Relaxed structures: Pnma Ni2Ge(001) on Pmmn CuTe(001)

4 cells of Ni2Ge(001) on 6 of CuTe(001), with [1-10] along [100]; the film is strained by +2.0% and −2.2% in the plane and +0.2% along its normal. The learned potential PET-MAD placed the film on the substrate, for up to three pairs of terminations. DFT then relaxed up to 6 Å on each side of the interface, with the rest of the substrate held and the rest of the film rigid, and the same atoms of each slab alone.

The interface (24 Cu, 32 Ge, 64 Ni and 24 Te atoms), relaxed in r2SCAN+rVV10:
144
Lattice="-6.3897 0 0 -3.1949 -11.9533 0 0 0 40.32" pbc="T T F"
Te -7.989 -7.982 7.161
Te -4.795 -7.982 7.161
Te -4.795 -3.997 7.161
Te -1.6 -3.997 7.161
Te -4.795 -0.013 7.161
Te -1.6 -0.013 7.161
Cu -7.986 -9.975 8.824
Cu -4.791 -9.975 8.824
Cu -7.986 -5.99 8.824
Cu -4.791 -5.99 8.824
Cu -4.791 -2.006 8.824
Cu -1.596 -2.006 8.824
Cu -6.384 -7.977 9.342
Cu -3.189 -7.977 9.342
Cu -6.384 -3.993 9.342
Cu -3.189 -3.993 9.342
Cu -6.384 -0.009 9.342
Cu -3.189 -0.009 9.342
Te -6.392 -9.969 10.996
Te -3.198 -9.969 10.996
Te -6.392 -5.984 10.996
Te -3.198 -5.984 10.996
Te -6.392 -2 10.996
Te -3.198 -2 10.996
Te -7.96 -7.852 13.922
Te -5.001 -0.088 13.955
Te -4.818 -4.056 14.104
Te -1.596 -3.935 14.082
Te -4.91 -11.837 14.25
Te -4.735 -8.137 14.291
Cu -7.743 -9.959 15.312
Cu -4.452 -6.034 15.647
Cu -4.75 -2.051 15.627
Cu -1.711 -5.93 15.675
Cu -1.848 -1.972 15.672
Cu -4.971 -10.013 16.096
Cu -6.673 -11.941 16.179
Cu -6.587 -8.016 16.172
Cu -2.905 -8.021 16.245
Cu -6.415 -4.034 16.215
Cu -6.361 -0.133 16.247
Cu -3.181 -3.971 16.307
Te -8.972 -10.068 17.696
Te -6.29 -6.126 17.762
Te -6.62 -2.104 17.914
Te -3.45 -1.819 17.957
Te -3.13 -5.908 18.115
Te -5.759 -9.753 18.651
Ni -5.073 -2.866 19.739
Ni -3.63 -9.038 19.754
Ni -7.655 -5.967 19.806
Ni -2.781 -0.068 19.79
Ni -7.875 -10.377 20.115
Ni -5.711 -7.601 20.217
Ni -3.223 -4.499 20.293
Ni -0.765 -1.546 20.284
Ge -3.628 -11.284 20.784
Ge -7.922 -8.126 20.825
Ge -5.398 -5.21 20.77
Ge -2.93 -2.26 20.913
Ni -3.435 -6.831 21.167
Ni -7.258 -3.853 21.22
Ni -4.854 -0.819 21.222
Ni -5.563 -9.927 21.252
Ni -3.042 -9.383 22.133
Ni -6.955 -6.364 22.143
Ni -4.63 -3.389 22.135
Ni -2.136 -0.399 22.155
Ge -7.269 -10.991 22.448
Ge -4.94 -8.011 22.473
Ge -2.48 -5.051 22.466
Ge -6.47 -2.017 22.51
Ni -7.109 -8.734 23.148
Ni -9.455 -11.699 23.226
Ni -4.672 -5.726 23.205
Ni -2.28 -2.769 23.228
Ni -2.697 -7.232 23.728
Ni -5.093 -10.211 23.766
Ni -6.671 -4.239 23.758
Ni -4.285 -1.259 23.762
Ge -2.889 -9.495 24.462
Ge -6.887 -6.518 24.466
Ge -4.47 -3.535 24.465
Ge -2.093 -0.533 24.473
Ni -7.396 -10.873 24.828
Ni -4.993 -7.882 24.84
Ni -2.582 -4.911 24.832
Ni -6.597 -1.908 24.853
Ni -3.62 -11.359 25.692
Ni -7.614 -8.37 25.692
Ni -5.218 -5.382 25.692
Ni -2.821 -2.394 25.692
Ge -5.733 -9.746 26.08
Ge -3.337 -6.757 26.08
Ge -7.331 -3.769 26.08
Ge -4.935 -0.781 26.08
Ni -3.534 -9.018 26.771
Ni -7.527 -6.03 26.771
Ni -5.131 -3.042 26.771
Ni -2.735 -0.053 26.771
Ni -7.927 -10.513 27.355
Ni -5.531 -7.525 27.355
Ni -3.135 -4.536 27.355
Ni -0.738 -1.548 27.355
Ge -3.737 -11.239 28.047
Ge -7.731 -8.25 28.047
Ge -5.335 -5.262 28.047
Ge -2.939 -2.274 28.047
Ni -5.62 -9.877 28.41
Ni -3.223 -6.889 28.41
Ni -7.217 -3.9 28.41
Ni -4.821 -0.912 28.41
Ni -2.993 -9.386 29.31
Ni -6.986 -6.398 29.31
Ni -4.59 -3.409 29.31
Ni -2.194 -0.421 29.31
Ge -7.285 -11.002 29.673
Ge -4.889 -8.013 29.673
Ge -2.493 -5.025 29.673
Ge -6.486 -2.037 29.673
Ni -9.471 -11.726 30.35
Ni -7.075 -8.738 30.35
Ni -4.679 -5.75 30.35
Ni -2.283 -2.761 30.35
Ni -5.091 -10.231 30.849
Ni -2.695 -7.243 30.849
Ni -6.688 -4.255 30.849
Ni -4.292 -1.266 30.849
Ge -2.999 -9.438 31.719
Ge -6.992 -6.45 31.719
Ge -4.596 -3.461 31.719
Ge -2.2 -0.473 31.719
Ni -7.484 -10.866 32.039
Ni -5.088 -7.877 32.039
Ni -2.692 -4.889 32.039
Ni -6.686 -1.901 32.039
Ni -3.621 -11.383 32.765
Ni -7.614 -8.394 32.765
Ni -5.218 -5.406 32.765
Ni -2.822 -2.418 32.765
Ge -5.66 -9.866 33.208
Ge -3.264 -6.877 33.208
Ge -7.258 -3.889 33.208
Ge -4.862 -0.901 33.208

The strained slab of Pnma Ni2Ge(001) alone (32 Ge and 64 Ni atoms), relaxed in r2SCAN+rVV10:
96
Lattice="-6.3897 0 0 -3.1949 -11.9533 0 0 0 26.88" pbc="T T F"
Ni -6.066 -11.922 6.825
Ni -3.669 -8.932 6.825
Ni -7.665 -5.947 6.825
Ni -5.269 -2.958 6.827
Ni -7.975 -10.518 7.193
Ni -5.575 -7.523 7.193
Ni -3.186 -4.543 7.191
Ni -0.782 -1.546 7.192
Ge -3.814 -11.207 7.384
Ge -7.802 -8.224 7.381
Ge -5.414 -5.231 7.39
Ge -3.009 -2.248 7.372
Ni -5.66 -9.848 8.062
Ni -3.257 -6.865 8.066
Ni -7.262 -3.87 8.06
Ni -4.852 -0.889 8.064
Ni -2.986 -9.379 9.03
Ni -6.982 -6.391 9.03
Ni -4.576 -3.398 9.031
Ni -2.188 -0.416 9.03
Ge -7.294 -10.999 9.343
Ge -4.898 -8.01 9.343
Ge -2.503 -5.02 9.343
Ge -6.493 -2.034 9.341
Ni -9.501 -11.713 10.041
Ni -7.105 -8.724 10.042
Ni -4.71 -5.735 10.04
Ni -2.309 -2.746 10.046
Ni -5.107 -10.212 10.595
Ni -2.712 -7.223 10.597
Ni -6.705 -4.235 10.595
Ni -4.308 -1.247 10.597
Ge -2.887 -9.512 11.328
Ge -6.881 -6.523 11.328
Ge -4.485 -3.535 11.329
Ge -2.088 -0.547 11.328
Ni -7.391 -10.891 11.702
Ni -4.995 -7.902 11.702
Ni -2.599 -4.914 11.702
Ni -6.592 -1.926 11.701
Ni -3.617 -11.374 12.547
Ni -7.611 -8.386 12.547
Ni -5.215 -5.398 12.547
Ni -2.819 -2.409 12.547
Ge -5.731 -9.761 12.935
Ge -3.334 -6.773 12.935
Ge -7.328 -3.785 12.935
Ge -4.932 -0.796 12.935
Ni -3.531 -9.034 13.626
Ni -7.524 -6.045 13.626
Ni -5.128 -3.057 13.626
Ni -2.732 -0.069 13.626
Ni -7.924 -10.528 14.21
Ni -5.528 -7.54 14.21
Ni -3.132 -4.552 14.21
Ni -0.736 -1.563 14.21
Ge -3.735 -11.254 14.902
Ge -7.728 -8.266 14.902
Ge -5.332 -5.277 14.902
Ge -2.936 -2.289 14.902
Ni -5.617 -9.893 15.265
Ni -3.221 -6.904 15.265
Ni -7.214 -3.916 15.265
Ni -4.818 -0.928 15.265
Ni -2.99 -9.401 16.165
Ni -6.983 -6.413 16.165
Ni -4.587 -3.425 16.165
Ni -2.191 -0.436 16.165
Ge -7.282 -11.017 16.528
Ge -4.886 -8.029 16.528
Ge -2.49 -5.04 16.528
Ge -6.483 -2.052 16.528
Ni -9.468 -11.742 17.205
Ni -7.072 -8.753 17.205
Ni -4.676 -5.765 17.205
Ni -2.28 -2.777 17.205
Ni -5.088 -10.247 17.703
Ni -2.692 -7.258 17.703
Ni -6.686 -4.27 17.703
Ni -4.29 -1.282 17.703
Ge -2.996 -9.453 18.574
Ge -6.989 -6.465 18.574
Ge -4.593 -3.477 18.574
Ge -2.197 -0.488 18.574
Ni -7.481 -10.881 18.894
Ni -5.085 -7.893 18.894
Ni -2.689 -4.904 18.894
Ni -6.683 -1.916 18.894
Ni -3.618 -11.398 19.62
Ni -7.611 -8.41 19.62
Ni -5.215 -5.421 19.62
Ni -2.819 -2.433 19.62
Ge -5.657 -9.881 20.063
Ge -3.261 -6.893 20.063
Ge -7.255 -3.904 20.063
Ge -4.859 -0.916 20.063

The interface (24 Cu, 32 Ge, 64 Ni and 24 Te atoms), relaxed in r2SCAN+rVV10:
144
Lattice="-6.3897 0 0 -3.1949 -11.9533 0 0 0 40.32" pbc="T T F"
Te -7.989 -7.982 7.109
Te -4.795 -7.982 7.109
Te -4.795 -3.997 7.109
Te -1.6 -3.997 7.109
Te -4.795 -0.013 7.109
Te -1.6 -0.013 7.109
Cu -7.986 -9.975 8.772
Cu -4.791 -9.975 8.772
Cu -7.986 -5.99 8.772
Cu -4.791 -5.99 8.772
Cu -4.791 -2.006 8.772
Cu -1.596 -2.006 8.772
Cu -6.384 -7.977 9.29
Cu -3.189 -7.977 9.29
Cu -6.384 -3.993 9.29
Cu -3.189 -3.993 9.29
Cu -6.384 -0.009 9.29
Cu -3.189 -0.009 9.29
Te -6.392 -9.969 10.944
Te -3.198 -9.969 10.944
Te -6.392 -5.984 10.944
Te -3.198 -5.984 10.944
Te -6.392 -2 10.944
Te -3.198 -2 10.944
Te -1.622 -0.001 13.947
Te -8.022 -11.913 14.048
Te -4.775 -7.99 14.001
Te -4.825 -3.949 13.991
Te -1.627 -4.136 14.067
Te -7.931 -7.973 14.154
Cu -4.487 -5.965 15.502
Cu -1.642 -2.021 15.473
Cu -4.69 -9.991 15.602
Cu -4.77 -1.968 15.639
Cu -8.096 -9.989 15.744
Cu -1.749 -6.015 15.845
Cu -6.378 -3.909 16.094
Cu -3.145 0.001 16.094
Cu -6.224 -7.923 16.206
Cu -3.21 -3.964 16.207
Cu -0.09 -0.117 16.171
Cu -3.241 -7.984 16.254
Te -6.158 -5.849 17.695
Te -6.336 -10.024 17.804
Te -3.245 -1.993 17.822
Te -3.253 -9.969 17.886
Te -6.459 -2.052 17.924
Te -2.943 -6.171 18.339
Ni -3.398 -8.249 19.89
Ni -7.428 -5.405 19.893
Ni -4.777 -2.225 19.876
Ni -6.214 -11.383 19.969
Ge -7.976 -9.711 20.434
Ge -5.528 -6.803 20.38
Ge -2.992 -3.675 20.383
Ge -0.922 -0.489 20.364
Ni -3.321 -5.959 21.009
Ni -0.842 -2.879 21.026
Ni -5.748 -8.992 21.134
Ni -5.085 -0.01 21.167
Ni -5.287 -4.492 21.445
Ni -7.703 -7.489 21.53
Ni -2.918 -1.478 21.552
Ni -3.682 -10.361 21.669
Ge -7.505 -5.143 22.229
Ge -5.138 -2.197 22.228
Ge -5.9 -11.148 22.298
Ge -3.566 -8.105 22.278
Ni -5.459 -6.738 22.737
Ni -3.034 -3.783 22.738
Ni -0.637 -0.797 22.721
Ni -7.763 -9.76 22.775
Ni -2.792 -6.257 23.517
Ni -6.783 -3.304 23.526
Ni -5.211 -9.246 23.577
Ni -4.362 -0.333 23.555
Ge -3.059 -10.905 23.939
Ge -7.11 -7.871 23.932
Ge -4.712 -4.894 23.918
Ge -2.292 -1.924 23.931
Ni -5.272 -11.598 24.628
Ni -2.898 -8.607 24.606
Ni -6.898 -5.614 24.616
Ni -4.499 -2.641 24.605
Ni -7.284 -10.114 25.237
Ni -4.893 -7.111 25.221
Ni -2.498 -4.133 25.225
Ni -6.488 -1.154 25.219
Ge -5.094 -9.385 25.901
Ge -2.698 -6.397 25.901
Ge -6.692 -3.409 25.901
Ge -4.295 -0.42 25.901
Ni -3.214 -10.761 26.288
Ni -7.208 -7.772 26.288
Ni -4.812 -4.784 26.288
Ni -2.416 -1.796 26.288
Ni -5.828 -11.239 27.135
Ni -3.431 -8.251 27.135
Ni -7.425 -5.263 27.135
Ni -5.029 -2.275 27.135
Ge -7.941 -9.627 27.523
Ge -5.545 -6.638 27.523
Ge -3.148 -3.65 27.523
Ge -0.752 -0.661 27.523
Ni -8.137 -11.887 28.213
Ni -5.741 -8.899 28.213
Ni -3.345 -5.911 28.213
Ni -0.949 -2.922 28.213
Ni -3.756 -10.384 28.738
Ni -7.749 -7.396 28.738
Ni -5.353 -4.408 28.738
Ni -2.957 -1.419 28.738
Ge -5.919 -11.119 29.524
Ge -3.523 -8.13 29.524
Ge -7.517 -5.142 29.524
Ge -5.121 -2.154 29.524
Ni -7.819 -9.751 29.843
Ni -5.423 -6.762 29.843
Ni -3.026 -3.774 29.843
Ni -0.63 -0.786 29.843
Ni -5.18 -9.26 30.742
Ni -2.784 -6.272 30.742
Ni -6.777 -3.284 30.742
Ni -4.381 -0.295 30.742
Ge -3.122 -10.848 31.028
Ge -7.115 -7.86 31.028
Ge -4.719 -4.872 31.028
Ge -2.323 -1.883 31.028
Ni -5.293 -11.57 31.964
Ni -2.897 -8.582 31.964
Ni -6.89 -5.593 31.964
Ni -4.494 -2.605 31.964
Ni -7.275 -10.105 32.269
Ni -4.878 -7.117 32.269
Ni -2.482 -4.129 32.269
Ni -6.476 -1.14 32.269
Ge -5.13 -9.341 33.159
Ge -2.734 -6.352 33.159
Ge -6.727 -3.364 33.159
Ge -4.331 -0.376 33.159
Ni -3.158 -10.769 33.256
Ni -7.151 -7.781 33.256
Ni -4.755 -4.793 33.256
Ni -2.359 -1.804 33.256

The strained slab of Pnma Ni2Ge(001) alone (32 Ge and 64 Ni atoms), relaxed in r2SCAN+rVV10:
96
Lattice="-6.3897 0 0 -3.1949 -11.9533 0 0 0 26.88" pbc="T T F"
Ni -5.836 -11.284 6.895
Ni -3.44 -8.296 6.895
Ni -7.434 -5.308 6.895
Ni -5.037 -2.319 6.895
Ge -7.87 -9.714 6.976
Ge -5.474 -6.725 6.976
Ge -3.078 -3.737 6.976
Ge -0.682 -0.749 6.976
Ni -8.106 -11.947 7.859
Ni -5.71 -8.959 7.859
Ni -3.313 -5.971 7.859
Ni -0.917 -2.982 7.859
Ni -3.695 -10.486 8.167
Ni -7.688 -7.497 8.167
Ni -5.292 -4.509 8.167
Ni -2.896 -1.521 8.167
Ge -5.902 -11.181 9.114
Ge -3.506 -8.193 9.114
Ge -7.499 -5.205 9.114
Ge -5.103 -2.216 9.114
Ni -7.836 -9.775 9.414
Ni -5.44 -6.787 9.414
Ni -3.043 -3.799 9.414
Ni -0.647 -0.811 9.414
Ni -5.212 -9.282 10.294
Ni -2.816 -6.293 10.294
Ni -6.809 -3.305 10.294
Ni -4.413 -0.317 10.294
Ge -3.109 -10.903 10.633
Ge -7.103 -7.914 10.633
Ge -4.707 -4.926 10.633
Ge -2.31 -1.938 10.633
Ni -5.272 -11.636 11.37
Ni -2.876 -8.647 11.37
Ni -6.87 -5.659 11.37
Ni -4.474 -2.671 11.37
Ni -7.279 -10.132 11.946
Ni -4.883 -7.143 11.946
Ni -2.487 -4.155 11.946
Ni -6.481 -1.167 11.946
Ge -5.084 -9.408 12.633
Ge -2.687 -6.419 12.633
Ge -6.681 -3.431 12.633
Ge -4.285 -0.443 12.633
Ni -3.204 -10.783 13.02
Ni -7.197 -7.794 13.02
Ni -4.801 -4.806 13.02
Ni -2.405 -1.818 13.02
Ni -5.817 -11.262 13.867
Ni -3.421 -8.273 13.867
Ni -7.414 -5.285 13.867
Ni -5.018 -2.297 13.867
Ge -7.93 -9.649 14.254
Ge -5.534 -6.66 14.254
Ge -3.138 -3.672 14.254
Ge -0.742 -0.684 14.254
Ni -8.127 -11.91 14.945
Ni -5.731 -8.921 14.945
Ni -3.334 -5.933 14.945
Ni -0.938 -2.945 14.945
Ni -3.745 -10.406 15.469
Ni -7.739 -7.418 15.469
Ni -5.343 -4.43 15.469
Ni -2.946 -1.442 15.469
Ge -5.909 -11.141 16.256
Ge -3.513 -8.152 16.256
Ge -7.506 -5.164 16.256
Ge -5.11 -2.176 16.256
Ni -7.808 -9.773 16.575
Ni -5.412 -6.785 16.575
Ni -3.016 -3.796 16.575
Ni -0.62 -0.808 16.575
Ni -5.17 -9.282 17.474
Ni -2.773 -6.294 17.474
Ni -6.767 -3.306 17.474
Ni -4.371 -0.318 17.474
Ge -3.111 -10.871 17.76
Ge -7.105 -7.882 17.76
Ge -4.708 -4.894 17.76
Ge -2.312 -1.906 17.76
Ni -5.282 -11.592 18.696
Ni -2.886 -8.604 18.696
Ni -6.88 -5.616 18.696
Ni -4.484 -2.627 18.696
Ni -7.264 -10.128 19.001
Ni -4.868 -7.139 19.001
Ni -2.472 -4.151 19.001
Ni -6.465 -1.163 19.001
Ge -5.119 -9.363 19.891
Ge -2.723 -6.375 19.891
Ge -6.716 -3.386 19.891
Ge -4.32 -0.398 19.891
Ni -3.147 -10.791 19.988
Ni -7.141 -7.803 19.988
Ni -4.745 -4.815 19.988
Ni -2.349 -1.827 19.988

The interface (24 Cu, 32 Ge, 64 Ni and 24 Te atoms), relaxed in r2SCAN+rVV10:
144
Lattice="-6.3897 0 0 -3.1949 -11.9533 0 0 0 40.32" pbc="T T F"
Te -7.989 -7.982 6.984
Te -4.795 -7.982 6.984
Te -4.795 -3.997 6.984
Te -1.6 -3.997 6.984
Te -4.795 -0.013 6.984
Te -1.6 -0.013 6.984
Cu -7.986 -9.975 8.648
Cu -4.791 -9.975 8.648
Cu -7.986 -5.99 8.648
Cu -4.791 -5.99 8.648
Cu -4.791 -2.006 8.648
Cu -1.596 -2.006 8.648
Cu -6.384 -7.977 9.166
Cu -3.189 -7.977 9.166
Cu -6.384 -3.993 9.166
Cu -3.189 -3.993 9.166
Cu -6.384 -0.009 9.166
Cu -3.189 -0.009 9.166
Te -6.392 -9.969 10.819
Te -3.198 -9.969 10.819
Te -6.392 -5.984 10.819
Te -3.198 -5.984 10.819
Te -6.392 -2 10.819
Te -3.198 -2 10.819
Te -4.78 -7.927 13.878
Te -1.611 -4.039 13.884
Te -1.587 -0.012 13.859
Te -7.94 -8.028 13.961
Te -4.855 -3.944 13.96
Te -4.783 -0.003 14.008
Cu -4.582 -9.954 15.394
Cu -1.797 -2.013 15.412
Cu -4.648 -5.964 15.519
Cu -1.752 -6.006 15.515
Cu -4.692 -1.981 15.632
Cu -8.067 -9.984 15.653
Cu -6.317 -7.887 16.015
Cu -6.467 -4.067 16.043
Cu -6.302 -11.952 16.105
Cu -3.193 -8.006 16.125
Cu -3.193 -3.964 16.096
Cu -0.077 -0.019 16.089
Te -6.172 -9.909 17.586
Te -6.589 -2.028 17.605
Te -3.204 -5.964 17.738
Te -6.387 -6 17.764
Te -3.071 -9.94 17.893
Te -3.298 -2.069 17.887
Ge -6.722 -10.559 20.201
Ge -4.326 -7.587 20.169
Ge -1.957 -4.57 20.183
Ge -5.949 -1.575 20.242
Ni -8.802 -9.084 20.402
Ni -6.395 -6.025 20.362
Ni -3.962 -2.981 20.401
Ni -1.645 -0.023 20.633
Ni -2.579 -6.538 21.344
Ni -6.573 -3.532 21.32
Ni -4.209 -0.498 21.329
Ni -5.02 -9.472 21.372
Ge -7.102 -7.91 21.554
Ge -4.693 -4.903 21.558
Ge -3.147 -10.856 21.689
Ge -2.349 -1.916 21.693
Ni -7.414 -10.097 22.443
Ni -5.011 -7.098 22.414
Ni -2.61 -4.141 22.431
Ni -6.605 -1.147 22.469
Ni -3.025 -8.616 22.945
Ni -6.987 -5.623 22.898
Ni -4.57 -2.631 22.94
Ni -5.415 -11.593 23.057
Ge -5.213 -9.306 23.7
Ge -2.792 -6.341 23.668
Ge -6.763 -3.376 23.664
Ge -4.401 -0.367 23.683
Ni -3.103 -10.946 24.046
Ni -7.132 -7.939 23.981
Ni -4.712 -4.966 23.992
Ni -2.277 -2.004 24.05
Ni -6.87 -10.445 24.922
Ni -4.461 -7.45 24.91
Ni -2.048 -4.486 24.908
Ni -6.036 -1.512 24.918
Ge -8.75 -9.087 25.273
Ge -6.359 -6.106 25.255
Ge -3.952 -3.134 25.269
Ge -1.537 -0.15 25.302
Ni -4.545 -9.82 25.979
Ni -2.149 -6.831 25.979
Ni -6.142 -3.843 25.979
Ni -3.746 -0.855 25.979
Ni -8.938 -11.313 26.563
Ni -6.542 -8.325 26.563
Ni -4.146 -5.336 26.563
Ni -1.75 -2.348 26.563
Ge -6.74 -10.587 27.255
Ge -4.344 -7.598 27.255
Ge -1.948 -4.61 27.255
Ge -5.941 -1.622 27.255
Ni -2.464 -8.974 27.642
Ni -6.457 -5.985 27.642
Ni -4.061 -2.997 27.642
Ni -1.665 -0.009 27.642
Ni -5.077 -9.453 28.488
Ni -2.681 -6.464 28.488
Ni -6.675 -3.476 28.488
Ni -4.279 -0.488 28.488
Ge -3.189 -10.835 28.86
Ge -7.183 -7.847 28.86
Ge -4.787 -4.859 28.86
Ge -2.39 -1.87 28.86
Ni -7.368 -10.124 29.603
Ni -4.972 -7.135 29.603
Ni -2.575 -4.147 29.603
Ni -6.569 -1.159 29.603
Ni -5.361 -11.618 30.14
Ni -2.964 -8.63 30.14
Ni -6.958 -5.642 30.14
Ni -4.562 -2.653 30.14
Ge -5.173 -9.34 30.838
Ge -2.777 -6.352 30.838
Ge -6.771 -3.364 30.838
Ge -4.375 -0.376 30.838
Ni -3.068 -10.97 31.158
Ni -7.061 -7.981 31.158
Ni -4.665 -4.993 31.158
Ni -2.269 -2.005 31.158
Ni -6.793 -10.498 32.131
Ni -4.397 -7.51 32.131
Ni -2.001 -4.521 32.131
Ni -5.994 -1.533 32.131
Ge -8.646 -9.13 32.789
Ge -6.25 -6.142 32.789
Ge -3.854 -3.153 32.789
Ge -1.458 -0.165 32.789
Ni -4.468 -9.837 32.979
Ni -2.072 -6.848 32.979
Ni -6.066 -3.86 32.979
Ni -3.669 -0.872 32.979
Ni -8.782 -11.41 33.371
Ni -6.386 -8.421 33.371
Ni -3.99 -5.433 33.371
Ni -1.594 -2.445 33.371

The strained slab of Pnma Ni2Ge(001) alone (32 Ge and 64 Ni atoms), relaxed in r2SCAN+rVV10:
96
Lattice="-6.3897 0 0 -3.1949 -11.9533 0 0 0 26.88" pbc="T T F"
Ge -6.803 -10.481 6.786
Ge -4.407 -7.493 6.785
Ge -2.011 -4.504 6.786
Ge -6.004 -1.516 6.786
Ni -4.899 -11.919 7.27
Ni -2.503 -8.931 7.27
Ni -6.497 -5.943 7.27
Ni -4.1 -2.954 7.27
Ni -4.992 -9.466 8.004
Ni -2.597 -6.477 8.005
Ni -6.59 -3.489 8.004
Ni -4.194 -0.501 8.005
Ge -3.1 -10.891 8.291
Ge -7.094 -7.902 8.293
Ge -4.698 -4.914 8.292
Ge -2.301 -1.926 8.293
Ni -7.377 -10.113 9.119
Ni -4.981 -7.124 9.119
Ni -2.585 -4.136 9.12
Ni -6.578 -1.148 9.119
Ni -5.393 -11.598 9.691
Ni -2.996 -8.609 9.691
Ni -6.991 -5.622 9.691
Ni -4.594 -2.632 9.691
Ge -5.187 -9.328 10.357
Ge -2.792 -6.339 10.357
Ge -6.784 -3.351 10.357
Ge -4.389 -0.362 10.357
Ni -3.104 -10.95 10.699
Ni -7.096 -7.962 10.7
Ni -4.701 -4.973 10.699
Ni -2.304 -1.986 10.7
Ni -6.838 -10.461 11.611
Ni -4.443 -7.473 11.611
Ni -2.046 -4.485 11.611
Ni -6.04 -1.496 11.611
Ge -8.727 -9.111 11.972
Ge -6.332 -6.123 11.972
Ge -3.935 -3.135 11.972
Ge -1.539 -0.146 11.972
Ni -4.535 -9.824 12.671
Ni -2.138 -6.836 12.671
Ni -6.132 -3.847 12.671
Ni -3.736 -0.859 12.671
Ni -8.928 -11.317 13.255
Ni -6.532 -8.329 13.255
Ni -4.136 -5.341 13.255
Ni -1.74 -2.353 13.255
Ge -6.73 -10.591 13.947
Ge -4.334 -7.603 13.947
Ge -1.937 -4.615 13.947
Ge -5.931 -1.626 13.947
Ni -2.454 -8.978 14.335
Ni -6.447 -5.99 14.335
Ni -4.051 -3.001 14.335
Ni -1.655 -0.013 14.335
Ni -5.067 -9.457 15.181
Ni -2.671 -6.469 15.181
Ni -6.664 -3.48 15.181
Ni -4.268 -0.492 15.181
Ge -3.179 -10.84 15.553
Ge -7.173 -7.851 15.553
Ge -4.776 -4.863 15.553
Ge -2.38 -1.875 15.553
Ni -7.357 -10.128 16.296
Ni -4.961 -7.14 16.296
Ni -2.565 -4.152 16.296
Ni -6.559 -1.163 16.296
Ni -5.35 -11.623 16.832
Ni -2.954 -8.634 16.832
Ni -6.948 -5.646 16.832
Ni -4.552 -2.658 16.832
Ge -5.163 -9.345 17.531
Ge -2.767 -6.356 17.531
Ge -6.76 -3.368 17.531
Ge -4.364 -0.38 17.531
Ni -3.058 -10.974 17.85
Ni -7.051 -7.986 17.85
Ni -4.655 -4.997 17.85
Ni -2.259 -2.009 17.85
Ni -6.783 -10.502 18.824
Ni -4.386 -7.514 18.824
Ni -1.99 -4.526 18.824
Ni -5.984 -1.538 18.824
Ge -8.636 -9.134 19.482
Ge -6.24 -6.146 19.482
Ge -3.844 -3.158 19.482
Ge -1.448 -0.169 19.482
Ni -4.458 -9.841 19.672
Ni -2.062 -6.853 19.672
Ni -6.055 -3.864 19.672
Ni -3.659 -0.876 19.672
Ni -8.772 -11.414 20.064
Ni -6.376 -8.426 20.064
Ni -3.979 -5.438 20.064
Ni -1.583 -2.449 20.064
